Relaxed structures: Pm-3m LuMg(100) on P-6m2 WC(10-10)

5 cells of LuMg(100) on 8 of WC(10-10), with [02-1] along [1-213]; the film is strained by −0.9% and −3.4% in the plane and +2.6% along its normal. The learned potential PET-MAD placed the film on the substrate, for up to three pairs of terminations. DFT then relaxed up to 6 Å on each side of the interface, with the rest of the substrate held and the rest of the film rigid, and the same atoms of each slab alone.

The interface (40 C, 20 Lu, 20 Mg and 40 W atoms), relaxed in r2SCAN+rVV10:
120
Lattice="5.6658 5.8098 0 -5.6658 5.8098 0 0 0 40.32" pbc="T T F"
W -0.002 2.905 7.132
W 2.83 2.905 7.132
W -2.835 5.809 7.132
W -0.002 5.809 7.132
W 2.83 5.809 7.132
W 5.663 5.809 7.132
W -0.002 8.714 7.132
W 2.83 8.714 7.132
C 1.413 1.452 7.858
C -1.42 4.357 7.858
C 1.413 4.357 7.858
C 4.246 4.357 7.858
C -1.42 7.262 7.858
C 1.413 7.262 7.858
C 4.246 7.262 7.858
C 1.413 10.167 7.858
W -0.001 1.452 9.563
W -2.834 4.357 9.563
W -0.002 4.357 9.563
W 2.831 4.357 9.563
W -2.834 7.262 9.563
W -0.001 7.262 9.563
W 2.831 7.262 9.563
W -0.001 10.167 9.563
C -1.421 2.905 10.419
C 1.411 2.905 10.419
C -4.254 5.81 10.419
C -1.421 5.81 10.419
C 1.411 5.81 10.419
C 4.244 5.81 10.419
C -1.422 8.715 10.419
C 1.411 8.715 10.419
W 0 0 12.093
W -2.833 2.905 12.093
W 0 2.905 12.093
W 2.833 2.905 12.093
W -2.833 5.81 12.093
W 0 5.81 12.093
W 2.833 5.81 12.093
W 0 8.715 12.093
C -1.416 1.453 12.932
C 1.416 1.452 12.932
C -4.249 4.357 12.932
C -1.416 4.357 12.932
C 1.416 4.357 12.932
C 4.249 4.357 12.932
C -1.416 7.262 12.932
C 1.416 7.262 12.932
W 0.004 1.456 14.616
W -2.832 4.361 14.609
W 0 4.355 14.608
W 2.836 4.355 14.608
W -2.835 7.261 14.616
W -0.004 7.263 14.604
W 2.838 7.263 14.603
W -0.002 10.171 14.61
C 1.423 5.812 15.424
C 4.263 5.812 15.449
C -1.427 8.715 15.449
C 1.411 8.714 15.427
C -1.409 2.911 15.463
C 1.421 2.908 15.451
C -4.252 5.809 15.452
C -1.423 5.806 15.461
W 0.032 5.79 17.095
W 2.847 5.85 17.091
W -0.013 8.678 17.096
W 2.802 8.735 17.098
W 0.006 2.92 17.153
W 2.839 2.913 17.151
W -2.834 5.8 17.154
W 5.663 5.809 17.153
C 1.417 1.456 17.778
C -1.419 1.468 17.909
C 1.429 4.368 17.887
C -1.42 7.252 17.902
C 1.411 7.262 17.889
C 1.413 10.158 17.883
C -1.409 4.364 18.037
C 4.254 4.361 18.024
Lu -1.958 2.749 19.81
Lu 2.659 4.946 19.792
Lu -0.828 6.034 19.807
Lu 0.213 9.64 19.801
Lu 1.439 1.486 19.967
Mg 0.315 3.82 21.896
Mg -3.101 4.967 21.894
Mg 4.825 6.143 21.89
Mg 1.44 7.297 21.852
Mg -1.95 8.452 21.895
Lu 1.438 1.489 23.788
Lu -1.954 2.664 23.768
Lu 2.583 4.969 23.769
Lu -0.833 6.124 23.768
Lu 0.299 9.63 23.771
Mg 0.306 3.813 25.639
Mg -3.093 4.975 25.639
Mg 4.839 6.137 25.639
Mg 1.439 7.299 25.639
Mg -1.96 8.461 25.639
Lu 1.439 1.489 27.542
Lu -1.96 2.651 27.542
Lu 2.573 4.975 27.542
Lu -0.827 6.137 27.542
Lu 0.306 9.623 27.542
Mg 0.307 3.81 29.399
Mg -3.092 4.972 29.399
Mg 4.84 6.134 29.399
Mg 1.44 7.296 29.399
Mg -1.959 8.458 29.399
Lu 1.441 1.487 31.294
Lu -1.959 2.649 31.294
Lu 2.574 4.973 31.294
Lu -0.826 6.135 31.294
Lu 0.307 9.62 31.294
Mg 0.306 3.808 33.252
Mg -3.094 4.97 33.252
Mg 4.838 6.132 33.252
Mg 1.439 7.294 33.252
Mg -1.961 8.456 33.252

The strained slab of Pm-3m LuMg(100) alone (20 Lu and 20 Mg atoms), relaxed in r2SCAN+rVV10:
40
Lattice="5.6658 5.8098 0 -5.6658 5.8098 0 0 0 26.88" pbc="T T F"
Lu 1.457 1.52 6.882
Lu -1.942 2.682 6.882
Lu 2.591 5.006 6.882
Lu -0.809 6.168 6.882
Lu 0.324 9.654 6.882
Mg 0.324 3.844 8.687
Mg -3.075 5.006 8.687
Mg 4.857 6.168 8.687
Mg 1.457 7.33 8.687
Mg -1.942 8.492 8.687
Lu 1.457 1.52 10.532
Lu -1.942 2.682 10.532
Lu 2.59 5.006 10.532
Lu -0.809 6.168 10.532
Lu 0.324 9.654 10.532
Mg 0.324 3.844 12.44
Mg -3.076 5.006 12.44
Mg 4.856 6.168 12.44
Mg 1.457 7.33 12.44
Mg -1.943 8.492 12.44
Lu 1.457 1.52 14.343
Lu -1.943 2.682 14.343
Lu 2.59 5.006 14.343
Lu -0.81 6.168 14.343
Lu 0.324 9.654 14.343
Mg 0.325 3.841 16.201
Mg -3.075 5.003 16.201
Mg 4.857 6.165 16.201
Mg 1.458 7.327 16.201
Mg -1.942 8.489 16.201
Lu 1.458 1.518 18.095
Lu -1.941 2.679 18.095
Lu 2.591 5.003 18.095
Lu -0.808 6.165 18.095
Lu 0.325 9.651 18.095
Mg 0.323 3.839 20.053
Mg -3.076 5 20.053
Mg 4.856 6.162 20.053
Mg 1.456 7.324 20.053
Mg -1.943 8.486 20.053
